Relaxed structures: P4/nmm BaHfN2(001) on I4/mmm Ba2ZnN2(001)

1 cell of BaHfN2(001) on 1 of Ba2ZnN2(001), with [010] along [010]; the film is strained by +0.6% and +0.6% in the plane and −0.4% along its normal. The learned potential PET-MAD placed the film on the substrate, for up to three pairs of terminations. DFT then relaxed up to 6 Å on each side of the interface, with the rest of the substrate held and the rest of the film rigid, and the same atoms of each slab alone.

The interface (14 Ba, 6 Hf, 20 N and 4 Zn atoms), relaxed in r2SCAN+rVV10:
44
Lattice="4.1458 0 0 0 4.1458 0 0 0 64" pbc="T T F"
Ba 0.011 4.144 7.774
N 2.083 2.071 8.161
Zn 2.076 2.073 9.966
N 2.069 2.079 11.783
Ba 4.143 4.145 11.924
Ba 2.073 2.073 14.358
N 0 0 14.54
Zn 0 0 16.364
N 0 0 18.188
Ba 2.073 2.073 18.37
Ba 0 0 20.815
N 2.073 2.073 20.997
Zn 2.073 2.073 22.821
N 2.073 2.073 24.645
Ba 0 0 24.827
Ba 2.071 2.073 27.268
N 4.144 4.144 27.454
Zn 4.139 0 29.269
N 4.133 0.002 31.085
Ba 2.06 2.073 31.258
Ba 4.131 0.001 33.739
N 2.057 2.075 33.947
Hf 2.056 2.074 35.917
N 2.056 0.002 36.622
N 4.129 2.075 36.622
Hf 4.129 0.002 37.326
N 4.128 0.002 39.297
Ba 2.055 2.075 39.509
Ba 4.128 0.002 42.036
N 2.055 2.075 42.248
Hf 2.055 2.075 44.226
N 2.055 0.002 44.934
N 4.128 2.074 44.932
Hf 4.128 0.002 45.64
N 4.128 0.002 47.618
Ba 2.055 2.075 47.83
Ba 4.128 0.002 50.357
N 2.055 2.075 50.569
Hf 2.057 2.075 52.543
N 2.057 0.001 53.243
N 4.129 2.074 53.243
Hf 4.129 0.001 53.954
N 4.127 4.144 55.913
Ba 2.06 2.073 56.24

The strained slab of P4/nmm BaHfN2(001) alone (6 Ba, 6 Hf and 12 N atoms), relaxed in r2SCAN+rVV10:
24
Lattice="4.1458 0 0 0 4.1458 0 0 0 35.84" pbc="T T F"
Ba 4.101 4.132 6.678
N 2.068 2.089 6.945
Hf 2.052 2.078 8.905
N 2.052 0.005 9.613
N 4.124 2.078 9.613
Hf 4.125 0.005 10.319
N 4.123 0.005 12.291
Ba 2.05 2.078 12.502
Ba 4.123 0.005 15.03
N 2.05 2.078 15.242
Hf 2.05 2.078 17.22
N 2.05 0.005 17.928
N 4.123 2.078 17.925
Hf 4.123 0.005 18.633
N 4.123 0.005 20.612
Ba 2.05 2.078 20.823
Ba 4.123 0.005 23.351
N 2.05 2.078 23.562
Hf 2.051 2.078 25.537
N 2.051 0.004 26.237
N 4.124 2.077 26.237
Hf 4.123 0.004 26.948
N 4.122 0.002 28.907
Ba 2.055 2.076 29.233
